Relaxed structures from a DFT study of interstitial H in amorphous InGaZnO4 of low density (5.24 g/cm³)

They can include metastable forms and reference structures, such as a clean host or a free molecule. Learned potentials proposed many of the starting structures, and made any amorphous part.

A periodic cell (24 Ga, 1 H, 24 In, 96 O and 24 Zn atoms, charge -1), relaxed in HSE06:
169
Lattice="13.4749 0 0 0 13.4749 0 0 0 13.4749" pbc="T T T"
O 8.48 3.587 0.019
O 9.282 12.281 0.137
In 7.336 5.517 0.178
In 5.317 2.789 0.262
Zn 12.078 5.858 0.324
O 0.935 8.683 0.421
O 10.947 1.285 0.455
O 5.66 7.192 0.492
O 2.907 5.46 0.554
O 11.77 3.949 0.733
O 10.482 6.777 0.702
O 13.451 0.099 0.764
Zn 10.466 8.671 0.878
O 2.956 0.196 0.964
In 1.343 6.849 1.196
In 9.827 2.854 1.449
O 8.734 9.402 1.382
Zn 0.156 10.087 1.39
Ga 1.382 12.937 1.705
O 1.288 3.872 1.917
Zn 8.837 12.906 1.908
Zn 12.002 0.648 1.988
O 7.876 5.59 2.092
O 11.911 9.407 2.083
O 13.001 6.341 2.231
Zn 4.859 7.052 2.199
O 1.42 11.218 2.239
Zn 9.75 5.892 2.294
O 7.244 11.701 2.32
O 9.007 1.216 2.456
In 12.809 4.031 2.605
O 5.027 5.116 2.571
O 2.836 7.152 2.604
Ga 3.446 0.836 2.704
In 3.103 4.435 2.788
Ga 8.347 10.288 2.888
O 10.408 4.124 2.998
O 3.677 2.517 3.341
O 12.552 12.687 3.301
O 1.855 0.168 3.358
O 12.175 2.002 3.365
O 9.665 11.558 3.371
O 4.978 0.163 3.463
In 11.905 7.752 3.481
In 6.753 4.857 3.642
In 11.681 10.9 3.629
Ga 6.201 12.323 3.66
O 6.792 2.875 3.897
O 10.082 6.921 3.867
Zn 8.228 1.67 4.131
O 5.024 7.532 4.147
In 1.335 11.8 4.324
Zn 5.225 1.987 4.412
Ga 3.207 7.159 4.384
O 5.501 10.81 4.437
O 8.02 9.377 4.472
O 0.161 10.088 4.472
O 13.04 4.295 4.665
O 2.854 5.355 4.749
O 11.071 9.367 4.757
In 10.986 3.318 4.877
O 7.455 13.185 4.886
In 12.459 0.507 4.984
Zn 9.207 12.227 5.212
O 7.688 5.759 5.252
O 12.972 7.309 5.259
In 6.176 8.784 5.263
O 9.335 2.314 5.53
Ga 9.454 6.313 5.522
O 2.297 8.198 5.521
Ga 0.542 8.767 5.641
Ga 9.515 9.373 5.664
O 2.817 11.7 5.804
O 10.738 13.166 5.808
Ga 12.592 5.643 5.884
Ga 4.51 11.152 5.927
O 0.452 12.88 5.927
O 10.813 5.157 5.97
O 5.538 1.462 6.29
O 12.184 2.117 6.275
Zn 0.345 3.136 6.276
Ga 3.18 4.607 6.38
O 5.008 4.383 6.515
Ga 6.716 0.095 6.569
O 2.296 2.973 6.616
O 9.597 7.83 6.575
O 4.628 9.467 6.63
O 9.237 10.875 6.669
O 5.671 12.117 7.007
In 10.034 1.174 7.082
O 6.728 7.799 7.103
O 0.015 4.843 7.228
In 6.717 5.605 7.153
Zn 2.836 8.758 7.3
O 0.877 9.248 7.397
In 1.824 12.59 7.434
Ga 5.606 2.865 7.463
O 8.091 0.36 7.744
O 7.24 3.524 7.778
O 2.717 5.572 7.907
O 8.708 5.741 7.944
Zn 8.606 7.654 8.197
Ga 2.673 2.323 8.343
Zn 5.5 8.691 8.291
Zn 9.988 11.442 8.338
O 10.095 2.792 8.524
Ga 8.78 4.065 8.642
Ga 1.061 5.042 8.687
O 3.442 11.624 8.708
O 2.189 0.635 8.753
O 4.453 2.465 8.837
Ga 5.244 11.812 8.798
O 10.531 0.064 8.886
O 3.674 8.22 8.924
In 13.404 9.908 9.005
O 5.887 5.886 9.115
O 0.648 11.878 9.114
O 1.542 3.372 9.341
O 5.975 10.22 9.388
O 11.552 10.821 9.354
Zn 12.392 12.845 9.429
In 3.936 6.221 9.504
Ga 7.953 13.298 9.54
O 12.732 1.282 9.624
O 6.098 13.221 9.581
Ga 11.001 1.756 9.729
O 0.34 6.204 9.826
O 8.627 8.656 9.775
O 8.609 11.592 9.761
Ga 7.61 10.133 10.211
Zn 5.044 1.234 10.315
O 8.375 4.323 10.41
In 2.446 12.366 10.397
Zn 0.644 2.149 10.512
Zn 6.957 5.647 10.684
Zn 3.545 8.995 10.775
O 13.235 9.186 10.897
O 8.476 0.7 11.071
O 2.901 5.428 11.116
Ga 1.244 6.393 11.343
O 4.914 7.687 11.294
O 3.884 0.119 11.368
O 6.186 2.396 11.426
H 5.873 3.319 11.374
O 2.48 10.506 11.384
O 10.573 2.201 11.463
In 11.686 10.454 11.503
In 8.349 2.722 11.632
Zn 9.107 8.108 11.587
O 11.788 12.634 11.604
O 2.146 7.913 11.726
O 1.31 0.064 11.798
O 7.364 9.826 12.017
O 7.824 6.814 12.071
O 0.307 2.783 12.246
Ga 1.148 9.443 12.199
In 10.08 0.172 12.348
O 5.84 4.829 12.332
Zn 6.349 8.27 12.483
O 10.255 9.386 12.453
In 4.236 6.199 12.635
Ga 13.354 12.75 12.627
Ga 2.85 0.836 12.686
Zn 11.998 2.645 12.802
O 3.206 2.603 12.892
O 0.399 5.801 12.925
O 13.369 10.92 12.922
In 1.63 3.917 13.292
Zn 8.565 10.571 13.302

A periodic cell (24 Ga, 24 In, 96 O and 24 Zn atoms), relaxed in r2SCAN:
168
Lattice="13.4749 0 0 0 13.4749 0 0 0 13.4749" pbc="T T T"
O 8.334 3.569 0.048
In 7.139 5.41 0.152
O 9.394 12.246 0.208
Zn 12.046 5.865 0.286
O 2.863 5.423 0.426
O 1.016 8.703 0.449
O 10.889 1.315 0.489
O 5.617 7.239 0.459
O 13.417 0.164 0.746
O 11.742 3.977 0.724
O 10.482 6.824 0.651
Zn 10.482 8.711 0.885
O 2.899 0.463 1.036
In 1.33 6.813 1.162
O 8.75 9.44 1.378
Zn 0.22 10.146 1.389
In 9.743 2.889 1.457
Ga 1.344 13.08 1.746
O 1.3 3.821 1.88
Zn 8.875 12.936 1.932
Zn 11.935 0.661 1.993
O 7.837 5.62 2.032
O 11.959 9.441 2.036
Zn 9.705 5.934 2.211
O 12.996 6.322 2.186
Zn 4.938 7.037 2.206
O 1.454 11.331 2.209
O 7.241 11.781 2.325
O 5.093 5.089 2.438
O 8.96 1.241 2.49
In 12.803 4.02 2.587
O 2.856 6.971 2.573
In 3.132 4.497 2.717
Ga 3.422 0.948 2.827
Ga 8.33 10.346 2.867
O 10.347 4.172 2.989
O 12.543 12.728 3.295
O 1.813 0.259 3.421
O 12.139 2.017 3.369
In 11.921 7.759 3.43
O 9.652 11.593 3.428
O 3.665 2.617 3.471
O 4.929 0.221 3.597
In 6.774 4.803 3.595
In 11.681 10.919 3.603
Ga 6.198 12.398 3.678
O 10.065 6.965 3.786
O 6.74 2.843 4.011
O 5.014 7.524 4.113
Zn 8.192 1.647 4.18
In 1.356 11.838 4.336
Ga 3.195 7.144 4.367
O 8.016 9.359 4.408
O 0.176 10.12 4.416
O 5.512 10.844 4.407
Zn 5.148 2.065 4.624
O 13.07 4.285 4.648
O 2.862 5.347 4.735
O 11.104 9.357 4.732
In 10.965 3.322 4.851
O 7.438 13.233 4.934
In 12.442 0.506 5.013
O 7.713 5.738 5.198
O 13.007 7.314 5.213
In 6.176 8.8 5.219
Zn 9.195 12.25 5.286
Ga 9.47 6.312 5.431
O 2.312 8.268 5.441
O 9.328 2.316 5.541
Ga 0.54 8.8 5.6
Ga 9.51 9.321 5.575
Ga 12.608 5.65 5.845
O 2.83 11.719 5.836
O 10.824 5.177 5.917
Ga 4.537 11.196 5.907
O 10.751 13.136 5.92
O 0.459 12.897 5.964
O 12.163 2.128 6.293
Zn 0.332 3.127 6.271
Ga 3.189 4.576 6.345
O 5.41 1.479 6.509
O 5.015 4.357 6.502
O 9.594 7.8 6.531
Ga 6.69 0.16 6.624
O 4.658 9.498 6.606
O 9.21 10.784 6.646
O 2.278 2.959 6.653
O 6.742 7.778 7.05
O 5.709 12.119 7.009
In 10.046 1.216 7.125
In 6.752 5.581 7.093
O 13.44 4.832 7.227
Zn 2.857 8.86 7.215
O 0.91 9.32 7.346
In 1.846 12.635 7.474
Ga 5.564 2.934 7.635
O 8.116 0.382 7.721
O 7.253 3.492 7.792
O 2.687 5.572 7.841
O 8.696 5.734 7.983
Zn 8.628 7.641 8.173
Zn 5.538 8.67 8.238
Zn 10.019 11.019 8.315
Ga 2.633 2.39 8.41
O 10.15 2.875 8.527
Ga 1.047 5.039 8.648
Ga 8.766 4.065 8.699
O 3.507 11.623 8.738
O 2.287 0.669 8.835
Ga 5.327 11.752 8.789
O 3.655 8.295 8.862
O 4.33 2.909 9.04
In 0.063 9.91 9.048
O 10.313 0.164 9.106
O 5.882 5.848 9.061
O 0.686 11.914 9.173
O 1.438 3.381 9.398
In 3.934 6.306 9.356
O 6.013 10.134 9.383
O 11.631 10.811 9.351
Zn 12.284 12.805 9.491
Ga 8.307 13.235 9.492
O 12.686 1.226 9.586
O 6.365 12.977 9.643
Ga 10.986 1.834 9.783
O 0.481 6.326 9.751
O 8.669 8.587 9.791
O 8.776 11.454 9.757
Ga 7.653 10.085 10.213
In 2.504 12.352 10.422
Zn 0.639 2.005 10.535
O 8.303 4.293 10.455
Zn 6.983 5.741 10.627
Zn 3.667 9.08 10.701
O 13.32 9.123 10.928
O 3.061 5.301 10.994
Zn 5.711 0.482 11.088
O 8.34 0.582 11.2
In 4.495 3.505 11.16
O 5.003 7.8 11.206
Ga 1.273 6.351 11.325
O 2.504 10.438 11.344
O 6.08 2.243 11.518
O 10.477 2.211 11.5
In 11.754 10.428 11.541
Zn 9.148 8.036 11.631
O 11.812 12.63 11.615
O 4.01 13.302 11.624
In 8.137 2.667 11.671
O 1.362 0.105 11.781
O 2.308 7.779 11.811
O 7.394 9.857 12.026
O 5.668 5.001 12.115
O 7.81 6.788 12.1
O 0.201 2.754 12.214
Ga 1.233 9.386 12.217
In 10.067 0.176 12.366
O 3.066 2.621 12.414
O 10.281 9.364 12.439
Zn 6.421 8.286 12.483
In 4.112 6.472 12.598
Ga 13.392 12.774 12.623
Ga 2.925 0.82 12.7
Zn 11.911 2.651 12.812
O 0.361 5.785 12.856
O 13.453 10.934 12.907
In 1.535 3.868 13.265
Zn 8.621 10.588 13.276
